Relaxed structures from a DFT study of these cases:
- an O vacancy with added S near the interface of amorphous HfO2 on amorphous In3GaZn2O8
- an O vacancy near the interface of amorphous HfO2 on amorphous In3GaZn2O8

They can include metastable forms and reference structures, such as a clean host or a free molecule. Learned potentials proposed many of the starting structures, and made any amorphous part.

A periodic cell (Ga10Hf40In30O159SZn20, charge +3, net moment 1 μB), relaxed in r2SCAN:
260
Lattice="11 0 0 0 11 0 0 0 26.6804" pbc="T T T"
In 1.743 9.253 0.301
O 4.378 5.718 0.363
O 5.105 10.98 0.523
Ga 0.846 4.081 0.755
O 3.481 8.238 0.751
O 10.521 5.389 0.917
In 9.631 1.829 0.953
Zn 5.065 1.857 1.065
O 0.414 7.778 1.149
O 6.998 5.286 1.436
Zn 6.92 7.38 1.456
O 7.456 9.63 1.5
O 8.865 7.326 1.598
In 9.648 9.375 1.81
O 0.57 2.617 1.911
O 0.723 10.194 1.943
In 1.861 0.952 2.044
O 1.942 5.022 2.029
In 4.857 9.48 1.969
In 3.664 6.477 2.133
Zn 7.234 0.406 2.245
In 8.883 5.251 2.325
O 3.56 2.163 2.38
Ga 0.745 6.446 2.422
O 9.248 0.394 2.472
O 6.384 2.239 2.53
Zn 5.916 4.099 2.459
O 9.123 3.186 2.741
O 5.394 7.587 2.78
O 3.15 10.404 2.959
Zn 3.022 3.764 3.326
O 2.131 7.306 3.331
O 4.59 4.989 3.497
O 5.82 10.679 3.52
Zn 4.326 0.89 3.748
O 10.526 5.868 3.674
In 1.585 9.225 3.748
Zn 7.756 2.397 3.933
In 10.973 3.426 3.935
O 10.298 9.068 3.908
O 0.707 1.295 4.199
O 7.902 5.617 4.219
In 9.988 0.12 4.499
In 5.79 6.555 4.648
In 9.262 7.356 4.67
O 8.038 0.661 4.914
O 1.85 3.812 4.867
O 7.3 8.053 4.919
In 6.666 9.915 5.295
O 3.556 1.419 5.383
O 7.067 3.068 5.636
O 9.797 3.672 5.623
O 3.891 6.876 5.739
Ga 8.091 4.633 5.817
O 1.899 9.174 5.809
In 1.583 1.445 6.128
In 2.622 5.252 6.184
O 6.305 5.442 6.325
O 4.762 9.721 6.328
O 10.763 0.102 6.482
O 9.905 7.972 6.548
Ga 3.428 8.437 6.561
Ga 4.259 0.449 6.776
Zn 5.483 3.557 6.766
In 7.641 1.403 6.9
Zn 0.325 9.214 6.922
O 7.494 10.337 7.173
O 5.58 1.559 7.366
O 3.8 4.141 7.441
O 8.79 5.357 7.422
O 0.994 5.602 7.386
In 10.567 4.04 7.618
O 2.731 0.458 7.78
O 0.859 2.364 7.891
Ga 9.111 7.113 7.914
O 9.098 2.312 8.013
Zn 6.466 6.03 8.108
O 2.996 8.13 8.389
In 10.37 0.594 8.499
O 6.357 4.028 8.714
O 7.511 7.599 8.73
O 0.553 9.75 8.84
Zn 1.339 6.692 8.93
In 7.032 9.728 9.067
Zn 2.153 2.08 9.304
O 10.341 7.04 9.297
In 2.658 10.025 9.339
Zn 5.417 1.321 9.353
In 4.38 4.449 9.46
O 7.285 1.09 9.636
In 8.055 3.302 9.602
O 4.894 10.397 9.586
O 5.321 6.409 9.706
O 9.095 9.984 9.699
O 10.031 4.262 9.769
O 4.024 2.464 9.883
O 2.692 5.626 10.051
Ga 10.544 8.788 10.229
In 3.689 7.434 10.444
O 10.415 1.216 10.452
O 2.329 0.527 10.697
O 1.328 7.838 10.69
Ga 9.728 5.904 10.784
O 7.896 5.253 11.013
In 6.955 7.122 10.971
O 1.645 3.004 11.095
In 8.542 0.49 11.198
O 6.606 9.173 11.152
O 9.082 7.617 11.391
In 10.598 3.044 11.536
Ga 5.082 10.188 11.545
O 3.497 9.124 11.605
O 8.463 2.646 11.656
Zn 0.76 0.397 11.757
In 3.562 1.969 11.914
In 2.07 4.851 11.893
O 10.869 9.669 11.984
O 4.058 4.107 12.079
O 5.461 0.952 12.219
O 10.859 5.222 12.152
Zn 7.534 4.027 12.471
O 5.296 6.821 12.46
In 1.505 8.426 12.701
O 10.84 1.523 13.064
In 9.197 8.788 13.123
O 8.2 10.76 13.087
Ga 4.831 5.235 13.269
O 2.315 6.481 13.389
O 2.593 1.02 13.524
O 5.118 9.968 13.665
O 6.319 4.257 13.836
Zn 5.677 8.161 13.793
O 1.346 3.914 13.866
O 10.792 7.614 13.851
O 7.565 8.085 14.142
Hf 6.339 0.477 14.225
Hf 0.462 5.764 14.191
Zn 3.328 10.442 14.355
Zn 9.718 0.714 14.519
S 8.538 5.034 14.532
Hf 1.18 2.06 14.629
O 2.29 8.783 14.681
O 4.213 5.335 15.021
O 5.154 1.95 15.112
O 8.035 0.631 15.397
O 10.352 2.488 15.445
O 0.425 10.973 15.358
O 9.896 5.367 15.465
Zn 7.435 6.851 15.503
Hf 3.163 7.081 15.472
O 4.973 7.995 15.667
Hf 5.668 3.907 15.851
O 1.438 6.046 15.988
O 2.385 2.338 16.238
O 5.869 10.802 16.208
O 3.083 10.709 16.308
O 7.314 2.87 16.563
Hf 9.238 3.636 16.61
O 6.514 5.591 16.577
Hf 1.293 9.811 16.669
Hf 4.284 1.186 16.899
O 7.622 7.955 17.094
Hf 7.7 0.903 17.338
Hf 5.786 8.988 17.265
O 4.487 3.442 17.381
O 2.588 7.881 17.375
O 10.793 8.236 17.376
O 0.162 4.167 17.604
O 9.435 10.732 17.693
Hf 2.043 3.34 17.919
Hf 0.893 6.571 17.922
O 8.713 4.906 18.086
O 9.252 2.176 18.18
O 5.881 1.29 18.349
Hf 9.048 8.823 18.361
Hf 7.066 6.071 18.488
O 5.331 7.46 18.532
O 7.2 10.051 18.546
O 1.236 10.73 18.458
O 4.479 9.969 18.553
O 3.323 1.854 18.697
O 2.254 5.176 18.832
O 0.878 2.202 19.149
Hf 10.47 0.614 19.249
O 5.985 4.791 19.394
Hf 5.196 3.002 19.503
Hf 10.127 3.776 19.479
Hf 3.654 8.211 19.48
O 10.731 5.91 19.571
O 8.364 7.274 19.57
O 1.519 7.704 19.733
O 10.052 9.506 19.983
Hf 5.904 10.771 20.094
Hf 2.473 0.711 20.154
O 6.806 2.399 20.512
O 8.652 4.566 20.636
O 9.798 2.019 20.687
O 4.486 1.076 20.77
Hf 1.568 5.774 20.773
O 3.632 6.633 20.763
O 2.68 9.741 20.764
O 5.069 9.099 20.949
O 0.59 0.219 21.028
O 0.46 4.029 21.105
O 4.253 3.715 21.176
Hf 9.315 6.369 21.202
Hf 0.687 9.103 21.248
O 7.355 10.668 21.412
O 2.262 1.95 21.769
O 0.142 7.005 21.918
Hf 7.532 3.464 21.978
Hf 0.263 2.14 22.145
O 8.05 7.619 22.146
Hf 4.437 5.504 22.29
O 6.443 5.184 22.403
O 2.283 5.629 22.634
Hf 4.14 2.167 22.697
Hf 3.907 9.14 22.66
Hf 8.2 9.537 22.716
O 10.223 9.414 22.811
O 1.968 8.582 22.858
O 4.183 0.045 23.144
O 8.892 5.341 23.058
O 6.213 2.365 23.237
O 8.943 2.597 23.262
O 4.83 7.376 23.314
O 0.59 0.679 23.749
O 4.066 4.055 23.668
O 0.463 3.259 23.843
Hf 7.281 6.575 23.834
Hf 1.377 6.89 23.906
O 7.268 8.64 24.307
O 8.623 10.92 24.286
O 3.221 1.844 24.593
Hf 9.749 4.208 24.563
Hf 7.525 1.703 24.684
Hf 10.514 10.246 24.734
O 6.14 0.191 24.925
O 10.948 5.909 24.926
O 3.768 9.194 24.886
O 5.774 5.789 25.019
O 2.821 6.312 25.119
Hf 4.134 0.121 25.29
Hf 1.189 1.889 25.301
O 0.599 8.504 25.273
O 8.056 3.504 25.478
O 8.436 6.234 25.492
Hf 3.875 4.302 25.638
Hf 4.515 7.374 25.63
Hf 7.281 9.893 26.102
O 10.858 0.553 26.235
O 10.605 3.116 26.204
O 9.294 9.139 26.232
O 5.323 3.121 26.343
O 2.178 3.507 26.305
Zn 6.773 4.663 26.317
Hf 10.042 7.111 26.375
O 2.399 0.302 26.533
O 6.052 8.29 26.61
O 7.919 0.961 26.666

A periodic cell (Ga10Hf40In30O159SZn20, charge +3, net moment 1 μB), relaxed in r2SCAN:
260
Lattice="11 0 0 0 11 0 0 0 26.6804" pbc="T T T"
In 1.739 9.255 0.306
O 4.376 5.722 0.36
O 5.102 10.975 0.519
O 3.484 8.245 0.749
Ga 0.847 4.083 0.751
O 10.516 5.388 0.92
In 9.632 1.832 0.962
Zn 5.083 1.852 1.068
O 0.419 7.778 1.148
O 6.999 5.287 1.445
Zn 6.921 7.385 1.453
O 7.442 9.643 1.503
O 8.87 7.335 1.618
In 9.64 9.383 1.817
O 0.579 2.616 1.912
O 0.721 10.195 1.946
In 1.864 0.949 2.047
O 1.948 5.03 2.013
In 4.864 9.486 1.979
In 3.668 6.483 2.134
Zn 7.241 0.397 2.303
In 8.885 5.251 2.332
O 3.568 2.156 2.382
Ga 0.747 6.447 2.421
O 9.258 0.398 2.48
O 6.393 2.24 2.532
Zn 5.921 4.097 2.466
O 9.132 3.187 2.747
O 5.394 7.591 2.781
O 3.145 10.4 2.963
Zn 3.024 3.768 3.304
O 2.133 7.305 3.334
O 4.593 4.992 3.497
O 5.802 10.679 3.547
O 10.533 5.869 3.676
Zn 4.307 0.889 3.767
In 1.586 9.221 3.76
Zn 7.762 2.408 3.94
In 10.98 3.419 3.944
O 10.306 9.07 3.917
O 0.705 1.293 4.223
O 7.909 5.608 4.229
In 9.986 0.117 4.508
In 5.794 6.551 4.651
In 9.266 7.354 4.664
O 1.858 3.828 4.841
O 8.034 0.656 4.908
O 7.305 8.052 4.905
In 6.655 9.902 5.302
O 3.53 1.382 5.409
O 7.07 3.065 5.644
O 9.806 3.67 5.632
O 3.893 6.873 5.745
Ga 8.094 4.629 5.831
O 1.902 9.17 5.827
In 1.57 1.385 6.164
In 2.623 5.248 6.164
O 6.316 5.449 6.333
O 4.768 9.695 6.368
O 10.755 0.078 6.501
O 9.911 7.947 6.55
Ga 3.422 8.419 6.594
Ga 4.253 0.423 6.799
Zn 5.481 3.554 6.771
In 7.634 1.39 6.894
Zn 0.325 9.193 6.942
O 7.508 10.323 7.164
O 5.575 1.545 7.365
O 3.791 4.138 7.434
O 1.021 5.567 7.41
O 8.794 5.321 7.452
In 10.583 4.022 7.622
O 2.739 0.426 7.827
O 0.853 2.33 7.923
Ga 9.123 7.082 7.917
O 9.099 2.291 8.009
Zn 6.446 6.038 8.114
O 2.99 8.092 8.419
In 10.355 0.576 8.52
O 6.337 4.028 8.728
O 7.524 7.582 8.735
Zn 1.396 6.678 8.94
O 0.56 9.747 8.865
In 7.027 9.706 9.047
Zn 5.399 1.317 9.345
Zn 2.14 2.063 9.341
O 10.39 7.008 9.268
In 4.344 4.464 9.438
In 2.675 9.981 9.392
O 7.27 1.068 9.612
In 8.048 3.296 9.571
O 4.915 10.387 9.605
O 5.31 6.413 9.716
O 9.096 9.982 9.686
O 10.026 4.23 9.787
O 4.017 2.477 9.9
O 2.683 5.602 10.145
Ga 10.538 8.759 10.218
O 10.378 1.214 10.489
In 3.695 7.393 10.576
O 2.329 0.524 10.722
O 1.34 7.849 10.716
Ga 9.75 5.885 10.761
O 7.903 5.263 11.041
In 6.946 7.111 10.988
In 8.492 0.463 11.184
O 1.619 2.979 11.172
O 6.654 9.17 11.159
O 9.116 7.615 11.299
O 8.385 2.634 11.619
In 10.564 3.036 11.579
O 3.5 9.16 11.618
Ga 5.115 10.161 11.563
Zn 0.727 0.345 11.704
In 3.587 1.962 11.916
In 2.031 4.829 12.007
O 10.834 9.64 12.008
O 5.488 0.938 12.237
O 4.02 4.076 12.191
O 10.845 5.243 12.167
Zn 7.413 4.02 12.422
O 5.175 6.852 12.435
In 1.415 8.348 12.742
O 10.862 1.414 13.118
In 9.14 8.698 13.06
O 8.226 10.696 13.097
Ga 4.826 5.262 13.295
O 2.231 6.449 13.47
O 2.704 1.01 13.579
O 5.215 9.923 13.667
O 6.358 4.37 13.849
O 1.256 3.861 13.944
O 10.722 7.564 13.889
O 7.591 7.681 13.926
Zn 5.736 8.076 13.887
Hf 6.356 0.495 14.233
S 9.274 3.279 14.159
Hf 0.208 5.659 14.312
Zn 9.726 0.402 14.434
Zn 3.418 10.343 14.362
Hf 1.275 1.944 14.593
O 2.21 8.819 14.684
O 5.182 1.995 15.087
O 4.247 5.375 15.078
O 0.403 0.084 15.435
O 8.082 0.602 15.396
O 10.199 2.697 15.361
Hf 3.055 7.05 15.428
O 9.585 5.515 15.506
Zn 8.033 6.731 15.466
O 4.846 8.034 15.648
Hf 5.694 3.935 15.805
O 1.36 6.013 16.004
O 2.356 2.363 16.236
O 5.849 10.82 16.174
O 3.069 10.754 16.29
O 6.991 5.364 16.478
O 7.281 2.816 16.574
Hf 8.972 3.927 16.737
Hf 1.32 9.807 16.693
Hf 4.296 1.237 16.885
O 7.606 7.945 17.021
Hf 5.765 8.984 17.189
Hf 7.737 0.921 17.343
O 4.518 3.447 17.345
O 2.497 7.92 17.335
O 10.74 8.241 17.367
O 0.069 4.165 17.583
O 9.448 10.73 17.697
Hf 1.976 3.359 17.906
Hf 0.838 6.586 17.928
O 9.231 2.197 18.17
O 5.875 1.28 18.342
O 8.672 4.883 18.366
Hf 6.995 6.139 18.42
O 5.292 7.431 18.437
Hf 9.005 8.83 18.362
O 4.475 9.936 18.516
O 7.189 10.041 18.504
O 1.255 10.71 18.468
O 3.311 1.891 18.681
O 2.219 5.184 18.8
O 0.857 2.186 19.119
Hf 10.467 0.601 19.255
O 5.956 4.828 19.325
Hf 5.193 3.022 19.48
Hf 10.13 3.735 19.52
O 8.307 7.261 19.545
Hf 3.638 8.204 19.473
O 10.721 5.908 19.59
O 1.514 7.707 19.728
O 10.038 9.487 19.98
Hf 2.484 0.709 20.138
Hf 5.886 10.742 20.057
O 6.811 2.455 20.486
O 4.492 1.065 20.744
O 9.813 1.975 20.696
O 3.633 6.611 20.732
O 8.757 4.513 20.794
Hf 1.56 5.768 20.772
O 2.686 9.735 20.75
O 5.057 9.066 20.913
O 0.604 0.203 21.017
O 0.524 3.991 21.087
O 4.271 3.716 21.168
Hf 9.293 6.38 21.212
Hf 0.683 9.099 21.249
O 7.338 10.664 21.371
O 2.272 1.931 21.757
O 0.128 6.999 21.918
Hf 7.49 3.471 22.001
O 8.025 7.645 22.128
Hf 0.278 2.122 22.157
Hf 4.432 5.511 22.295
O 6.442 5.207 22.393
O 2.281 5.648 22.629
Hf 4.143 2.161 22.691
Hf 3.904 9.139 22.652
Hf 8.195 9.56 22.701
O 1.966 8.58 22.847
O 10.219 9.419 22.804
O 4.197 0.039 23.13
O 8.893 5.423 23.121
O 6.198 2.353 23.245
O 8.932 2.62 23.264
O 4.83 7.385 23.3
O 0.598 0.676 23.749
O 4.057 4.051 23.659
O 0.465 3.256 23.839
Hf 7.274 6.609 23.848
Hf 1.364 6.896 23.915
O 7.275 8.671 24.298
O 8.629 10.945 24.265
O 3.221 1.835 24.58
Hf 9.75 4.207 24.558
Hf 7.526 1.711 24.7
Hf 10.505 10.25 24.737
O 6.14 0.199 24.93
O 10.938 5.914 24.94
O 3.76 9.194 24.874
O 5.757 5.787 25.006
O 2.814 6.315 25.113
Hf 4.135 0.119 25.288
Hf 1.194 1.887 25.308
O 0.597 8.512 25.268
O 8.056 3.525 25.476
O 8.395 6.285 25.538
Hf 3.885 4.303 25.636
Hf 4.505 7.379 25.637
Hf 7.276 9.904 26.119
O 10.86 0.555 26.233
O 10.608 3.116 26.203
O 9.291 9.155 26.237
O 5.327 3.12 26.34
O 2.183 3.508 26.3
Zn 6.779 4.69 26.318
Hf 10.03 7.116 26.389
O 2.4 0.307 26.53
O 6.057 8.282 26.592
O 7.931 0.973 26.654

A periodic cell (Ga10Hf40In30O159SZn20, charge +4), relaxed in r2SCAN:
260
Lattice="11 0 0 0 11 0 0 0 26.6804" pbc="T T T"
O 7.91 0.949 0.004
In 1.736 9.246 0.303
O 4.375 5.717 0.362
O 5.111 10.974 0.526
Ga 0.843 4.074 0.758
O 3.475 8.232 0.75
O 10.517 5.383 0.918
In 9.637 1.817 0.957
Zn 5.052 1.853 1.065
O 0.4 7.775 1.154
O 7.002 5.283 1.436
Zn 6.919 7.376 1.47
O 7.457 9.61 1.511
O 8.859 7.315 1.606
In 9.659 9.357 1.814
O 0.572 2.605 1.915
In 1.866 0.943 2.044
O 1.939 5.016 2.03
In 4.847 9.468 1.966
O 0.727 10.187 1.954
In 3.664 6.469 2.135
Zn 7.224 0.402 2.203
In 8.885 5.233 2.332
O 3.565 2.151 2.392
Zn 5.92 4.087 2.445
Ga 0.742 6.439 2.426
O 9.239 0.374 2.469
O 6.39 2.225 2.529
O 9.125 3.169 2.751
O 5.394 7.579 2.788
O 3.153 10.396 2.967
Zn 3.023 3.76 3.325
O 2.13 7.299 3.328
O 4.6 4.973 3.492
O 5.825 10.672 3.507
O 10.522 5.854 3.678
Zn 4.324 0.874 3.762
In 1.589 9.214 3.759
Zn 7.754 2.369 3.937
In 10.984 3.401 3.944
O 10.298 9.047 3.916
O 0.706 1.269 4.209
O 7.901 5.587 4.233
In 9.987 0.096 4.502
In 5.788 6.524 4.655
In 9.265 7.335 4.685
O 8.037 0.635 4.915
O 1.86 3.801 4.867
O 7.297 8.02 4.937
In 6.663 9.889 5.284
O 3.554 1.384 5.405
O 9.804 3.625 5.633
O 7.081 3.033 5.657
O 3.897 6.843 5.749
Ga 8.112 4.596 5.819
O 1.912 9.159 5.819
In 1.579 1.375 6.142
In 2.644 5.207 6.206
O 6.303 5.39 6.337
O 4.769 9.694 6.327
O 10.759 0.057 6.494
O 9.927 7.923 6.565
Ga 3.436 8.408 6.572
Ga 4.266 0.415 6.796
Zn 5.511 3.52 6.791
In 7.669 1.358 6.905
Zn 0.338 9.174 6.935
O 7.495 10.298 7.172
O 5.6 1.53 7.366
O 8.797 5.313 7.426
O 1.012 5.543 7.406
O 3.841 4.115 7.471
In 10.573 3.989 7.632
O 2.743 0.415 7.81
O 0.862 2.308 7.901
Ga 9.145 7.059 7.936
O 9.114 2.251 8.043
Zn 6.5 5.977 8.122
O 3.011 8.096 8.4
In 10.388 0.539 8.526
O 6.384 3.974 8.734
O 7.541 7.548 8.744
Zn 1.367 6.658 8.935
O 0.569 9.702 8.859
In 7.052 9.669 9.064
Zn 2.18 2.027 9.294
O 10.367 6.962 9.32
Zn 5.452 1.273 9.356
In 2.671 9.978 9.38
In 4.418 4.403 9.518
In 8.059 3.223 9.641
O 4.923 10.359 9.588
O 7.312 1.018 9.666
O 5.363 6.368 9.711
O 9.116 9.91 9.715
O 10.027 4.194 9.777
O 4.046 2.401 9.866
O 2.724 5.619 10.044
Ga 10.565 8.722 10.251
O 10.434 1.116 10.504
In 3.743 7.406 10.455
O 2.335 0.489 10.731
O 1.33 7.808 10.704
Ga 9.747 5.815 10.822
In 6.981 7.072 10.987
O 1.676 2.985 11.051
O 7.909 5.182 11.068
In 8.551 0.378 11.231
O 6.643 9.145 11.165
O 9.107 7.536 11.395
In 10.628 2.969 11.511
Ga 5.111 10.164 11.546
O 3.529 9.099 11.596
O 8.482 2.554 11.694
Zn 0.781 0.313 11.807
In 3.572 1.968 11.903
In 2.104 4.845 11.877
O 4.147 4.105 11.97
O 10.866 9.596 12.064
O 5.499 0.95 12.23
O 10.88 5.075 12.186
O 5.287 6.804 12.444
Zn 7.54 3.927 12.507
In 1.441 8.258 12.745
O 10.853 1.508 13.12
O 8.278 10.629 13.15
Ga 4.852 5.198 13.243
In 9.242 8.593 13.179
O 2.295 6.406 13.442
O 2.62 1.034 13.53
O 5.138 9.985 13.666
O 1.713 3.857 13.763
O 10.808 7.363 13.847
Zn 5.622 8.159 13.77
O 6.331 4.223 13.85
O 7.517 8.014 14.116
Hf 6.351 0.53 14.214
Hf 0.402 5.42 14.307
Zn 3.323 10.405 14.312
Zn 9.715 0.489 14.371
Hf 1.224 2.098 14.595
S 8.566 5.192 14.59
O 2.221 8.793 14.682
O 4.241 5.341 14.994
O 5.148 1.949 15.144
O 10.604 3.428 15.082
O 8.101 0.941 15.302
O 0.366 0.128 15.433
Hf 3.107 7.043 15.428
Zn 7.298 6.878 15.534
O 9.736 5.718 15.634
O 4.924 8.001 15.655
Hf 5.649 3.927 15.865
O 1.46 5.936 16.022
O 5.992 10.816 16.178
O 2.337 2.306 16.27
O 3.101 10.696 16.271
O 7.31 2.965 16.617
Hf 9.245 3.747 16.633
O 6.455 5.617 16.621
Hf 1.29 9.833 16.657
Hf 4.26 1.187 16.914
O 7.579 7.99 17.09
Hf 5.748 9.018 17.25
Hf 7.692 0.956 17.276
O 2.533 7.903 17.341
O 4.432 3.467 17.378
O 10.779 8.277 17.358
O 0.147 4.174 17.633
O 9.393 10.758 17.661
Hf 2.056 3.366 17.931
Hf 0.873 6.602 17.911
O 9.33 2.201 18.07
O 8.689 4.948 18.078
O 5.884 1.321 18.317
Hf 9.018 8.849 18.352
O 1.24 10.741 18.436
Hf 7.019 6.112 18.515
O 5.31 7.497 18.536
O 4.455 10.018 18.522
O 7.178 10.068 18.549
O 3.329 1.866 18.702
O 2.234 5.205 18.841
Hf 10.472 0.624 19.217
O 0.899 2.212 19.161
O 5.959 4.814 19.413
Hf 5.189 3.014 19.504
Hf 10.131 3.788 19.492
Hf 3.63 8.242 19.483
O 10.717 5.927 19.568
O 8.35 7.299 19.57
O 1.501 7.728 19.727
O 10.048 9.54 19.953
Hf 5.911 10.792 20.089
Hf 2.466 0.735 20.163
O 6.803 2.405 20.499
O 9.781 2.023 20.645
O 8.635 4.577 20.621
O 4.481 1.095 20.768
Hf 1.554 5.798 20.77
O 3.616 6.666 20.763
O 2.663 9.761 20.761
O 5.051 9.125 20.927
O 0.575 0.235 21.014
O 0.442 4.04 21.109
O 4.24 3.721 21.172
Hf 9.303 6.377 21.199
Hf 0.671 9.121 21.245
O 7.336 10.679 21.429
O 2.248 1.958 21.783
O 0.127 7.019 21.915
Hf 7.526 3.471 21.975
Hf 0.239 2.139 22.142
O 8.038 7.623 22.147
Hf 4.425 5.511 22.281
O 6.432 5.184 22.401
O 2.275 5.636 22.627
Hf 4.133 2.174 22.699
Hf 3.9 9.143 22.657
Hf 8.184 9.54 22.723
O 10.207 9.425 22.803
O 1.959 8.59 22.851
O 4.175 0.048 23.143
O 8.882 5.335 23.05
O 6.213 2.366 23.234
O 8.946 2.592 23.245
O 4.828 7.379 23.306
O 0.576 0.68 23.744
O 4.063 4.062 23.666
O 0.459 3.256 23.84
Hf 7.272 6.57 23.831
Hf 1.374 6.895 23.904
O 7.257 8.636 24.314
O 8.616 10.916 24.298
O 3.22 1.847 24.597
Hf 9.747 4.205 24.559
Hf 7.518 1.699 24.68
Hf 10.509 10.243 24.734
O 6.136 0.19 24.925
O 10.944 5.907 24.92
O 3.767 9.192 24.882
O 5.77 5.79 25.021
O 2.819 6.315 25.116
Hf 4.13 0.12 25.289
Hf 1.186 1.889 25.296
O 0.594 8.501 25.273
O 8.053 3.495 25.471
O 8.432 6.224 25.489
Hf 3.871 4.301 25.638
Hf 4.511 7.373 25.63
Hf 7.277 9.885 26.098
O 10.859 0.547 26.235
O 10.601 3.11 26.205
O 9.288 9.131 26.235
O 2.174 3.506 26.304
Zn 6.777 4.664 26.312
O 5.321 3.124 26.352
Hf 10.037 7.101 26.372
O 2.4 0.296 26.537
O 6.049 8.288 26.623
